Relaxed structures from a DFT study of an O vacancy holding one H in amorphous In-Ga-Zn oxide (In:Ga:Zn = 1:2:1)

They can include metastable forms and reference structures, such as a clean host or a free molecule. Learned potentials proposed many of the starting structures, and made any amorphous part.

A periodic cell (Ga36HIn18O98Zn18, charge -1), relaxed in HSE06:
171
Lattice="12.8322 0 0 0 12.8322 0 0 0 12.8322" pbc="T T T"
O 6.95 8.168 0.049
Zn 7.431 1.313 0.138
Zn 2.115 2.216 0.104
O 11.783 9.11 0.27
O 9.486 7.026 0.364
O 10.609 12.398 0.417
O 7.812 12.319 0.637
O 4.618 0.182 0.735
O 12.423 6.394 0.738
O 5.832 10.338 0.701
O 4.439 7.965 0.77
O 6.357 2.67 1.028
Ga 10.1 2.827 0.953
O 4.259 5.22 1.028
O 1.474 3.629 1.132
O 2.912 10.724 1.068
O 1.64 7.781 1.172
In 12.395 0.01 1.402
O 1.598 0.555 1.366
O 9.059 9.837 1.369
O 11.708 2.122 1.482
Ga 7.285 9.439 1.495
O 7.262 5.475 1.567
Ga 4.587 11.363 1.56
Ga 9.318 11.686 1.585
Zn 5.023 1.603 2.037
In 5.542 6.701 2.005
Ga 2.266 9.293 2.033
Ga 11.876 9.513 2.054
Ga 0.022 3.398 2.2
Ga 7.302 3.753 2.2
Zn 3.095 4.196 2.221
Zn 8.755 6.623 2.198
O 8.972 2.948 2.417
O 10.987 11.054 2.58
In 0.27 6.568 2.705
O 7.221 7.968 2.744
O 3.599 2.466 2.906
O 0.701 9.859 2.874
O 8.772 0.11 2.965
O 12.005 4.796 2.985
Zn 2.054 1.28 3.128
O 11.514 8.009 3.062
O 7.244 10.557 3.135
O 1.999 5.386 3.398
O 3.314 8.669 3.421
O 4.545 11.147 3.388
O 12.513 0.138 3.526
O 5.947 0.731 3.733
O 6.467 3.705 3.817
O 4.77 6.082 3.824
Ga 9.299 1.606 3.915
O 0.646 2.616 3.856
O 9.533 6.121 3.866
Ga 7.317 12.23 3.883
Ga 7.514 9.09 4.238
Zn 2.975 6.906 4.31
Ga 11.449 11.639 4.276
Ga 10.371 7.649 4.45
Zn 10.665 4.621 4.451
O 10.679 2.637 4.598
Ga 4.356 9.595 4.6
Ga 12.129 1.505 4.723
O 2.325 0.359 4.8
Zn 0.561 9.288 4.807
Ga 5.815 5.094 4.915
O 0.911 7.344 4.892
In 4.258 12.612 4.852
In 1.348 4.239 5.034
O 9.112 8.882 5.016
O 10.369 0.095 5.061
Ga 6.207 2.162 5.063
O 8.024 1.865 5.242
O 6.032 9.053 5.285
O 11.849 10.375 5.484
O 7.619 11.75 5.618
O 12.457 4.982 5.907
O 6.577 6.349 6.045
O 3.8 7.981 5.96
O 4.115 10.826 5.965
O 5.592 3.665 6.098
O 11.154 7.537 6.083
O 5.082 1.049 6.239
O 2.774 5.341 6.342
Ga 1.704 0.959 6.441
O 12.695 1.046 6.401
O 2.11 2.776 6.448
O 9.507 4.457 6.451
Ga 12.756 6.767 6.509
O 1.373 9.805 6.571
Zn 9.098 2.629 6.67
Ga 5.545 7.757 6.711
In 9.401 12.146 6.714
Zn 9.811 8.847 6.949
Zn 8.2 5.776 7.006
Zn 6.918 10.621 7.025
Ga 2.836 7.03 7.218
Ga 2.791 10.702 7.209
Zn 11.199 4.515 7.378
O 2.445 12.498 7.525
Ga 2.883 3.973 7.563
In 12.566 10.407 7.635
O 9.398 1.124 7.818
O 8.825 10.438 7.811
Ga 5.939 3.582 7.892
O 1.179 7.101 7.912
O 8.767 7.373 7.943
Ga 5.222 0.585 8.034
O 6.305 8.95 7.993
O 11.123 11.865 8.04
O 4.404 6.898 8.206
O 6.534 1.9 8.341
O 6.078 11.836 8.309
In 11.641 0.97 8.409
O 7.144 4.796 8.43
O 11.749 6.027 8.437
O 11.214 9.043 8.441
O 11.632 3.069 8.54
O 4.298 3.661 8.626
O 3.345 9.929 8.793
O 0.863 1.389 9.015
O 1.838 4.307 9.117
Ga 7.616 8.26 9.144
Zn 5.173 10.39 9.215
Ga 0.472 3.079 9.445
In 10.39 7.242 9.438
O 4.074 0.719 9.457
In 8.02 1.146 9.528
O 0.716 11.142 9.463
In 10.175 10.535 9.689
In 2.135 12.708 9.684
O 8.851 2.996 9.904
In 0.459 5.993 9.856
Ga 4.781 6.986 9.983
Ga 7.89 4.53 10.061
O 6.585 7.199 10.244
O 9.043 8.71 10.262
Zn 3.523 3.983 10.379
O 9.212 5.748 10.511
Ga 2.562 9.663 10.501
O 9.003 12.38 10.456
O 11.271 1.28 10.58
In 10.694 3.326 10.746
O 12.631 4.095 10.805
O 6.059 10.102 10.862
O 3.945 8.395 11.008
O 4.181 5.653 11.058
O 11.669 6.982 11.139
Ga 12.535 10.648 11.096
O 6.615 0.653 11.209
O 3.021 11.303 11.203
O 0.944 9.195 11.26
In 4.535 0.897 11.487
O 1.502 6.63 11.472
O 6.932 4.663 11.617
Ga 10.164 0.382 11.701
O 2.351 0.816 11.675
In 7.378 11.424 11.677
O 3.985 2.893 11.909
H 8.852 10.309 11.87
In 7.788 6.535 11.989
Ga 5.356 8.984 12.243
Ga 0.289 7.79 12.442
O 9.264 1.853 12.465
O 0.32 11.695 12.546
Zn 5.356 4.123 12.593
Ga 10.954 6.01 12.612
Zn 9.856 9.012 12.608
O 10.421 4.256 12.667
In 3.137 6.637 12.67
Ga 2.116 12.055 12.761

A periodic cell (Ga36HIn18O98Zn18, charge +1), relaxed in r2SCAN:
171
Lattice="12.8322 0 0 0 12.8322 0 0 0 12.8322" pbc="T T T"
Zn 7.44 1.477 0.103
Zn 2.103 2.283 0.068
O 6.724 7.99 0.173
O 11.7 9.154 0.23
O 9.452 7.013 0.409
O 8.721 10.124 0.447
O 10.627 12.347 0.479
O 5.848 10.382 0.641
O 4.617 0.207 0.74
O 12.378 6.384 0.734
O 7.749 12.516 0.716
O 4.256 8.137 0.874
O 6.31 2.742 1.019
Ga 10.096 2.852 0.958
O 4.296 5.298 1.044
O 1.505 3.682 1.145
O 1.6 7.742 1.144
O 2.942 10.776 1.101
In 12.433 0.127 1.396
O 1.65 0.643 1.366
O 11.723 2.166 1.441
Ga 7.307 9.41 1.406
O 7.294 5.536 1.538
Ga 4.62 11.391 1.582
Ga 9.219 11.711 1.586
Ga 2.314 9.258 1.949
Zn 5.029 1.63 2.041
In 5.568 6.825 1.965
Ga 11.817 9.485 2.068
Ga 0.054 3.397 2.211
Ga 7.268 3.817 2.184
Zn 3.143 4.23 2.225
Zn 8.816 6.59 2.286
O 8.954 3.027 2.407
O 10.582 10.759 2.638
In 0.276 6.559 2.709
O 7.361 8.06 2.738
O 0.672 9.849 2.743
O 7.602 10.632 2.939
O 8.837 0.204 3.006
O 3.66 2.533 2.968
O 12.034 4.779 3.021
O 11.439 7.945 3.001
Zn 2.142 1.324 3.127
O 2.031 5.378 3.407
O 4.784 11.095 3.397
O 3.181 8.74 3.508
O 12.337 12.826 3.463
O 5.966 0.774 3.704
O 0.627 2.514 3.839
O 6.49 3.763 3.825
O 4.837 6.202 3.819
Ga 7.337 12.287 3.818
Ga 9.239 1.75 3.91
O 9.549 6.102 3.961
Ga 7.601 9.233 4.225
Ga 11.228 11.525 4.218
Zn 2.993 6.89 4.31
Zn 10.706 4.607 4.504
Ga 10.398 7.662 4.496
O 10.704 2.614 4.597
Ga 4.381 9.553 4.631
O 2.36 0.293 4.741
Ga 12.08 1.371 4.708
Zn 0.711 9.32 4.668
O 0.885 7.346 4.838
In 4.321 12.584 4.844
Ga 5.847 5.161 4.918
In 1.324 4.187 5.006
Ga 6.186 2.22 5.062
O 9.151 8.915 5.068
O 10.379 0.025 5.163
O 8.004 1.883 5.29
O 6.103 9.078 5.261
O 11.856 10.24 5.324
O 7.573 11.634 5.52
O 12.434 4.963 5.906
O 3.85 7.986 5.968
O 4.192 10.809 5.988
O 5.569 3.725 6.103
O 6.631 6.381 6.078
O 5.09 1.081 6.219
O 11.136 7.53 6.154
O 2.764 5.351 6.312
Ga 1.758 0.925 6.387
O 12.743 0.947 6.369
O 2.123 2.753 6.418
O 9.462 4.428 6.537
Ga 12.769 6.76 6.45
O 1.424 9.834 6.457
Ga 5.584 7.759 6.747
In 9.295 12.108 6.728
Zn 8.989 2.618 6.812
Zn 9.712 8.819 6.997
Zn 6.793 10.603 6.978
Zn 8.214 5.806 7.087
Ga 2.845 7.026 7.213
Ga 2.815 10.712 7.196
Zn 11.184 4.484 7.395
In 12.474 10.276 7.381
Ga 2.915 3.965 7.516
O 2.604 12.541 7.498
O 9.366 1.05 7.875
Ga 5.951 3.609 7.899
O 1.16 7.115 7.874
O 8.744 10.421 7.86
Ga 5.235 0.623 8.015
O 11.127 11.782 8.044
O 8.707 7.436 8.09
O 6.27 8.966 8.053
O 4.403 6.876 8.219
In 11.649 0.924 8.324
O 6.587 1.92 8.304
O 6.083 11.86 8.317
O 11.651 3.014 8.524
O 7.121 4.845 8.477
O 11.704 5.984 8.48
O 11.17 9.043 8.484
O 4.299 3.653 8.627
O 3.338 9.951 8.811
O 0.86 1.322 9.011
O 1.836 4.29 9.076
O 0.824 11.106 9.137
Ga 7.57 8.371 9.308
Zn 5.175 10.418 9.251
Ga 0.498 3.028 9.426
O 4.135 0.787 9.481
In 10.362 7.229 9.469
In 8.005 1.075 9.574
In 10.185 10.58 9.652
H 0.044 11.268 9.692
In 2.234 12.739 9.652
In 0.459 5.941 9.809
O 8.871 2.963 9.858
Ga 4.789 6.979 9.991
Ga 7.92 4.502 10.07
O 6.577 7.215 10.341
Zn 3.488 4.015 10.354
O 11.225 1.143 10.536
O 9.055 8.837 10.464
Ga 2.495 9.654 10.498
O 9.173 5.782 10.58
O 8.94 12.202 10.625
In 10.718 3.221 10.743
O 12.654 4.024 10.812
O 6.177 10.027 10.859
O 3.909 8.4 11.019
O 4.204 5.651 11.091
O 6.616 0.703 11.229
O 11.638 7.013 11.17
O 2.953 11.3 11.184
O 0.879 9.215 11.314
O 1.516 6.607 11.412
In 4.538 0.991 11.517
O 6.934 4.53 11.622
O 2.338 0.832 11.669
Ga 12.249 10.433 11.69
Ga 10.16 0.32 11.753
O 3.907 2.957 11.928
In 7.25 11.466 11.867
In 7.713 6.4 12.112
Ga 5.271 8.985 12.258
O 9.309 1.852 12.444
Ga 0.303 7.688 12.407
Zn 9.811 8.8 12.388
Zn 5.303 4.169 12.575
O 10.378 4.246 12.632
Ga 10.91 5.981 12.602
In 3.126 6.652 12.682
O 0.343 11.658 12.723
Ga 2.146 12.097 12.789

A periodic cell (Ga36HIn18O98Zn18, charge +1), relaxed in HSE06:
171
Lattice="12.8322 0 0 0 12.8322 0 0 0 12.8322" pbc="T T T"
Zn 7.444 1.473 0.099
Zn 2.113 2.274 0.076
O 6.755 8.01 0.158
O 11.697 9.163 0.236
O 9.448 7.006 0.41
O 8.724 10.126 0.466
O 10.629 12.36 0.484
O 4.622 0.197 0.734
O 12.376 6.4 0.746
O 5.84 10.374 0.66
O 7.757 12.508 0.707
O 4.29 8.097 0.842
Ga 10.102 2.857 0.95
O 6.319 2.739 1.024
O 4.28 5.297 1.031
O 1.495 3.67 1.147
O 1.605 7.758 1.139
O 2.929 10.773 1.096
In 12.43 0.135 1.397
O 1.636 0.636 1.363
O 11.72 2.17 1.448
Ga 7.302 9.419 1.411
O 7.275 5.531 1.549
Ga 4.606 11.385 1.58
Ga 9.225 11.711 1.579
Zn 5.044 1.615 2.043
In 5.56 6.808 1.958
Ga 2.281 9.276 1.963
Ga 11.807 9.484 2.071
Ga 0.054 3.394 2.218
Ga 7.264 3.814 2.189
Zn 3.131 4.23 2.22
Zn 8.79 6.595 2.284
O 8.952 3.025 2.391
O 10.58 10.76 2.642
In 0.274 6.556 2.711
O 7.341 8.06 2.73
O 0.655 9.863 2.753
O 3.658 2.524 2.934
O 8.838 0.197 3.007
O 12.043 4.781 3.021
O 11.453 7.951 3.016
O 7.587 10.624 2.962
Zn 2.139 1.329 3.123
O 2.022 5.371 3.417
O 4.754 11.108 3.396
O 3.202 8.736 3.478
O 12.326 12.83 3.457
O 5.973 0.759 3.72
O 0.623 2.518 3.846
O 6.493 3.75 3.83
O 4.848 6.178 3.806
Ga 7.352 12.28 3.836
Ga 9.235 1.755 3.886
O 9.558 6.102 3.945
Ga 7.59 9.213 4.223
Ga 11.225 11.529 4.217
Zn 3.009 6.891 4.29
Zn 10.711 4.605 4.5
Ga 10.397 7.653 4.496
O 10.697 2.605 4.585
Ga 4.373 9.561 4.617
O 2.377 0.309 4.742
Ga 12.073 1.367 4.709
Zn 0.679 9.332 4.681
O 0.892 7.36 4.808
Ga 5.849 5.147 4.919
In 4.322 12.58 4.857
In 1.33 4.18 5.009
Ga 6.197 2.204 5.068
O 9.134 8.882 5.069
O 10.385 0.022 5.168
O 8.015 1.885 5.275
O 6.09 9.079 5.254
O 11.837 10.257 5.343
O 7.596 11.65 5.539
O 12.457 4.973 5.905
O 3.846 7.97 5.955
O 4.149 10.803 5.97
O 5.597 3.709 6.106
O 6.619 6.372 6.08
O 11.158 7.524 6.143
O 5.102 1.066 6.228
O 2.772 5.334 6.312
Ga 1.752 0.924 6.379
O 12.74 0.956 6.37
O 2.115 2.751 6.422
Ga 12.8 6.772 6.406
O 9.489 4.432 6.538
O 1.397 9.847 6.471
Ga 5.579 7.763 6.734
In 9.312 12.124 6.736
Zn 9.024 2.615 6.777
Zn 9.723 8.813 6.995
Zn 6.835 10.602 6.997
Zn 8.21 5.792 7.087
Ga 2.851 7.01 7.202
Ga 2.797 10.714 7.2
Zn 11.209 4.508 7.403
In 12.462 10.288 7.395
Ga 2.908 3.957 7.519
O 2.581 12.541 7.499
O 1.162 7.092 7.846
O 9.369 1.06 7.879
Ga 5.956 3.59 7.904
O 8.773 10.435 7.851
Ga 5.244 0.606 8.025
O 6.292 8.953 8.044
O 8.731 7.42 8.088
O 11.133 11.797 8.059
O 4.399 6.899 8.216
In 11.656 0.928 8.333
O 6.582 1.905 8.332
O 6.058 11.834 8.303
O 11.66 3.01 8.516
O 7.137 4.812 8.478
O 11.698 5.972 8.539
O 11.168 9.051 8.483
O 4.3 3.65 8.614
O 3.321 9.956 8.812
O 0.851 1.313 9.035
O 1.835 4.283 9.075
O 0.808 11.119 9.146
Zn 5.17 10.397 9.25
Ga 7.587 8.338 9.289
Ga 0.5 3.025 9.417
O 4.136 0.759 9.486
In 10.373 7.24 9.485
In 8.024 1.103 9.588
In 10.187 10.582 9.655
H 0.024 11.316 9.674
In 2.232 12.736 9.652
In 0.459 5.926 9.827
O 8.882 2.977 9.896
Ga 4.78 6.997 9.986
Ga 7.926 4.514 10.082
Zn 3.509 4.022 10.347
O 6.565 7.234 10.337
O 9.052 8.844 10.45
O 11.216 1.148 10.54
Ga 2.49 9.655 10.501
O 9.15 5.816 10.583
O 8.933 12.218 10.625
In 10.738 3.214 10.746
O 12.661 4.01 10.806
O 6.152 10.065 10.883
O 3.913 8.416 11.011
O 4.186 5.671 11.075
O 6.613 0.709 11.226
O 11.632 7.018 11.189
O 2.924 11.302 11.18
O 0.874 9.214 11.314
O 1.509 6.608 11.417
In 4.537 0.985 11.514
O 6.923 4.564 11.62
O 2.351 0.826 11.672
Ga 12.252 10.429 11.693
Ga 10.157 0.319 11.755
O 3.923 2.948 11.912
In 7.244 11.482 11.864
In 7.71 6.421 12.102
Ga 5.286 8.984 12.256
Ga 0.303 7.691 12.412
Zn 9.802 8.802 12.393
O 9.315 1.849 12.452
Zn 5.306 4.16 12.585
O 10.402 4.245 12.622
Ga 10.911 5.988 12.615
In 3.127 6.656 12.672
O 0.329 11.67 12.718
Ga 2.132 12.095 12.784

A periodic cell (Ga36HIn18O98Zn18, charge +1), relaxed in r2SCAN:
171
Lattice="12.8322 0 0 0 12.8322 0 0 0 12.8322" pbc="T T T"
Zn 2.096 2.25 0.042
Zn 7.438 1.466 0.103
O 6.793 7.995 0.156
H 12.156 10.138 0.151
O 9.493 7.055 0.415
O 11.76 9.258 0.397
O 8.758 10.121 0.473
O 10.604 12.342 0.503
O 5.848 10.361 0.626
O 4.608 0.184 0.738
O 12.386 6.476 0.747
O 7.738 12.504 0.717
O 4.325 8.079 0.843
O 6.32 2.733 1.028
Ga 10.096 2.853 0.977
O 4.306 5.261 1.042
O 1.512 3.653 1.118
O 1.628 7.779 1.131
O 2.899 10.761 1.131
In 12.408 0.097 1.348
O 1.605 0.563 1.336
O 11.733 2.154 1.415
Ga 7.325 9.395 1.4
O 7.323 5.516 1.535
Ga 4.603 11.362 1.563
Ga 9.202 11.705 1.611
Zn 5.038 1.611 2.031
In 5.592 6.786 1.965
Ga 2.269 9.272 2.01
Ga 0.057 3.388 2.182
Ga 7.295 3.796 2.198
Zn 3.142 4.202 2.21
Zn 8.835 6.59 2.274
Ga 11.763 9.451 2.282
O 8.969 3.003 2.433
In 0.293 6.557 2.718
O 7.376 8.042 2.737
O 10.556 10.768 2.724
O 3.631 2.487 2.926
O 0.647 9.82 2.852
O 7.591 10.613 2.937
O 8.792 0.198 2.998
O 12.04 4.778 2.981
Zn 2.119 1.28 3.09
O 11.388 7.865 3.063
O 12.323 0.012 3.443
O 2.043 5.377 3.395
O 4.785 11.097 3.386
O 3.217 8.72 3.496
O 5.954 0.773 3.712
O 0.647 2.524 3.812
O 6.485 3.748 3.826
O 4.855 6.187 3.822
Ga 7.304 12.267 3.809
Ga 9.267 1.683 3.969
O 9.499 6.03 3.965
Ga 7.603 9.216 4.223
Zn 3.019 6.881 4.309
Ga 11.242 11.569 4.277
Zn 10.712 4.58 4.463
O 10.721 2.625 4.58
Ga 10.336 7.565 4.551
Ga 4.393 9.558 4.621
O 2.34 0.283 4.727
Ga 12.112 1.409 4.681
Zn 0.671 9.312 4.789
In 4.305 12.594 4.832
Ga 5.869 5.154 4.924
O 0.889 7.339 4.854
In 1.337 4.188 5
O 10.331 0.088 5.138
Ga 6.195 2.213 5.073
O 9.139 8.874 5.086
O 8.006 1.877 5.322
O 6.104 9.076 5.259
O 11.864 10.309 5.416
O 7.573 11.624 5.511
O 12.438 4.951 5.9
O 3.854 7.982 5.971
O 4.183 10.816 5.974
O 5.582 3.723 6.11
O 6.643 6.383 6.079
O 5.078 1.076 6.223
O 11.124 7.483 6.178
O 2.773 5.337 6.309
Ga 1.739 0.922 6.376
O 12.727 0.961 6.351
O 2.127 2.745 6.401
Ga 12.771 6.745 6.468
O 9.447 4.434 6.578
O 1.419 9.795 6.551
Ga 5.592 7.758 6.746
In 9.274 12.147 6.724
Zn 8.959 2.638 6.859
Zn 9.75 8.845 7.001
Zn 6.81 10.596 6.977
Zn 8.215 5.825 7.116
Ga 2.86 7.011 7.212
Ga 2.834 10.699 7.206
Zn 11.181 4.495 7.398
Ga 2.903 3.95 7.517
In 12.531 10.375 7.518
O 2.531 12.512 7.488
O 9.345 1.064 7.899
Ga 5.944 3.618 7.908
O 1.179 7.088 7.883
O 8.745 10.439 7.855
Ga 5.236 0.625 8.018
O 11.091 11.832 7.992
O 8.721 7.455 8.104
O 6.282 8.964 8.05
O 4.422 6.858 8.213
In 11.651 0.937 8.349
O 6.574 1.93 8.318
O 6.118 11.877 8.313
O 11.627 3.028 8.542
O 7.102 4.861 8.495
O 11.719 5.989 8.498
O 11.181 9.057 8.467
O 4.287 3.625 8.624
O 3.394 9.953 8.808
O 0.864 1.361 8.986
O 1.835 4.293 9.078
Zn 5.219 10.434 9.248
Ga 7.574 8.378 9.325
O 0.761 11.142 9.346
Ga 0.478 3.051 9.435
O 4.106 0.735 9.466
In 10.379 7.251 9.473
In 7.986 1.078 9.59
In 10.147 10.61 9.617
In 2.181 12.716 9.639
In 0.488 5.958 9.805
O 8.862 2.963 9.874
Ga 4.819 6.935 9.983
Ga 7.921 4.509 10.075
O 6.599 7.195 10.347
Zn 3.488 3.979 10.357
O 9.07 8.848 10.469
Ga 2.579 9.637 10.489
O 11.238 1.159 10.568
O 9.206 5.769 10.582
O 8.93 12.219 10.641
In 10.706 3.239 10.764
O 12.642 4.056 10.819
O 6.232 9.997 10.837
Ga 12.58 10.709 10.875
O 3.954 8.368 11.005
O 4.208 5.618 11.08
O 6.594 0.691 11.234
O 11.631 7.098 11.208
O 0.913 9.191 11.223
O 3.027 11.271 11.22
O 1.524 6.591 11.434
In 4.506 0.924 11.507
O 6.944 4.534 11.632
O 2.299 0.791 11.656
Ga 10.159 0.321 11.766
O 3.91 2.91 11.92
In 7.248 11.462 11.869
In 7.759 6.389 12.123
Ga 5.321 8.945 12.238
Ga 0.347 7.736 12.39
Zn 9.859 8.843 12.36
O 9.31 1.859 12.455
O 0.285 11.566 12.547
Zn 5.313 4.127 12.571
Ga 10.939 6.003 12.615
O 10.397 4.267 12.666
In 3.153 6.633 12.68
Ga 2.1 12.032 12.757

A periodic cell (Ga36HIn18O98Zn18, charge +1), relaxed in HSE06:
171
Lattice="12.8322 0 0 0 12.8322 0 0 0 12.8322" pbc="T T T"
Zn 2.08 2.246 0.037
Zn 7.43 1.415 0.131
O 6.684 7.976 0.18
H 12.303 10.192 0.213
O 9.376 7.025 0.514
O 11.877 9.324 0.464
O 8.798 10.041 0.475
O 10.607 12.34 0.505
O 4.628 0.18 0.739
O 12.342 6.453 0.739
O 5.841 10.344 0.677
O 7.763 12.435 0.686
O 4.222 8.095 0.836
Ga 10.081 2.862 0.948
O 6.319 2.715 1.033
O 4.24 5.292 0.996
O 1.472 3.642 1.114
O 1.576 7.769 1.135
O 2.906 10.765 1.124
O 1.58 0.559 1.329
In 12.392 0.112 1.352
O 11.706 2.162 1.428
Ga 7.328 9.377 1.382
O 7.222 5.503 1.567
Ga 4.602 11.369 1.575
Ga 9.218 11.648 1.599
In 5.511 6.802 1.943
Zn 5.034 1.602 2.046
Ga 2.312 9.243 1.986
Ga 0.034 3.387 2.196
Ga 7.266 3.785 2.206
Zn 3.106 4.206 2.179
Zn 8.716 6.573 2.336
Ga 11.834 9.475 2.324
O 8.958 3.02 2.409
In 0.297 6.54 2.682
O 7.311 8.051 2.742
O 10.587 10.763 2.735
O 3.608 2.492 2.884
O 0.721 9.849 2.874
O 7.633 10.607 2.934
O 8.794 0.198 2.967
O 12.047 4.78 3.02
Zn 2.11 1.276 3.086
O 11.467 7.887 3.1
O 12.322 0.017 3.441
O 2.023 5.363 3.394
O 4.797 11.113 3.395
O 3.289 8.698 3.456
O 5.964 0.764 3.726
O 0.636 2.521 3.817
O 6.479 3.719 3.839
O 4.852 6.148 3.802
Ga 7.324 12.26 3.799
Ga 9.261 1.689 3.92
O 9.511 6.053 3.975
Ga 7.615 9.209 4.213
Zn 3.035 6.873 4.283
Ga 11.247 11.575 4.283
Zn 10.696 4.58 4.494
Ga 10.372 7.57 4.546
O 10.708 2.614 4.57
Ga 4.415 9.56 4.603
O 2.373 0.289 4.724
Ga 12.101 1.403 4.683
O 0.962 7.378 4.804
Zn 0.714 9.366 4.789
Ga 5.859 5.13 4.921
In 4.323 12.583 4.859
In 1.357 4.161 4.994
O 10.335 0.087 5.132
Ga 6.218 2.189 5.088
O 9.148 8.849 5.077
O 8.036 1.891 5.304
O 6.122 9.092 5.265
O 11.881 10.324 5.42
O 7.584 11.655 5.508
O 12.513 4.968 5.937
O 4.134 10.795 5.948
O 3.872 7.964 5.955
O 5.616 3.7 6.123
O 6.638 6.36 6.072
O 5.108 1.057 6.243
O 11.177 7.455 6.171
O 12.735 0.97 6.345
O 2.827 5.307 6.277
Ga 0.029 6.782 6.335
Ga 1.742 0.904 6.365
O 2.155 2.724 6.386
O 9.551 4.462 6.541
O 1.395 9.777 6.585
Ga 5.602 7.751 6.729
In 9.273 12.19 6.721
Zn 9.072 2.653 6.778
Zn 9.761 8.839 6.995
Zn 6.842 10.588 6.969
Zn 8.243 5.803 7.079
Ga 2.889 6.974 7.181
Ga 2.819 10.686 7.209
Zn 11.251 4.578 7.447
Ga 2.973 3.918 7.474
In 12.515 10.387 7.53
O 2.52 12.495 7.485
O 1.189 7.012 7.83
O 8.766 10.467 7.802
O 9.368 1.105 7.896
Ga 6.003 3.584 7.914
Ga 5.256 0.597 8.043
O 6.3 8.938 8.037
O 11.088 11.85 7.987
O 8.757 7.42 8.086
O 4.421 6.866 8.207
O 6.061 11.815 8.278
In 11.659 0.937 8.355
O 6.587 1.893 8.366
O 11.674 3.028 8.527
O 7.193 4.8 8.476
O 11.169 9.065 8.463
O 4.339 3.623 8.604
O 11.674 5.929 8.76
O 3.363 9.928 8.805
O 0.864 1.314 8.987
O 1.883 4.249 9.023
Zn 5.198 10.389 9.24
Ga 7.578 8.309 9.277
O 0.744 11.142 9.346
Ga 0.531 3.012 9.4
O 4.108 0.715 9.476
In 10.372 7.306 9.531
In 8.047 1.157 9.629
In 10.115 10.622 9.596
In 2.19 12.693 9.643
In 0.62 5.888 9.731
O 8.923 3.018 9.94
Ga 4.777 6.971 9.983
Ga 7.949 4.546 10.109
Zn 3.558 3.955 10.334
O 6.556 7.207 10.332
O 8.984 8.912 10.405
Ga 2.525 9.641 10.475
O 11.226 1.165 10.572
O 9.144 5.864 10.639
O 8.92 12.25 10.626
In 10.804 3.251 10.746
O 12.753 3.996 10.812
O 6.112 10.053 10.9
Ga 12.547 10.723 10.871
O 4.087 5.66 11.033
O 3.897 8.376 11.011
O 6.597 0.695 11.234
O 0.867 9.204 11.211
O 2.981 11.263 11.209
O 1.39 6.629 11.428
O 11.331 7.416 11.434
In 4.512 0.921 11.51
O 6.887 4.581 11.611
O 2.319 0.784 11.66
Ga 10.153 0.319 11.773
In 7.24 11.463 11.828
O 3.926 2.901 11.91
In 7.688 6.426 12.137
Zn 9.947 8.791 12.336
Ga 5.242 8.983 12.271
Ga 0.24 7.788 12.408
O 9.289 1.835 12.476
O 0.272 11.58 12.543
Zn 5.304 4.114 12.61
O 10.427 4.263 12.628
In 3.068 6.653 12.638
Ga 10.827 6.043 12.693
Ga 2.085 12.03 12.755
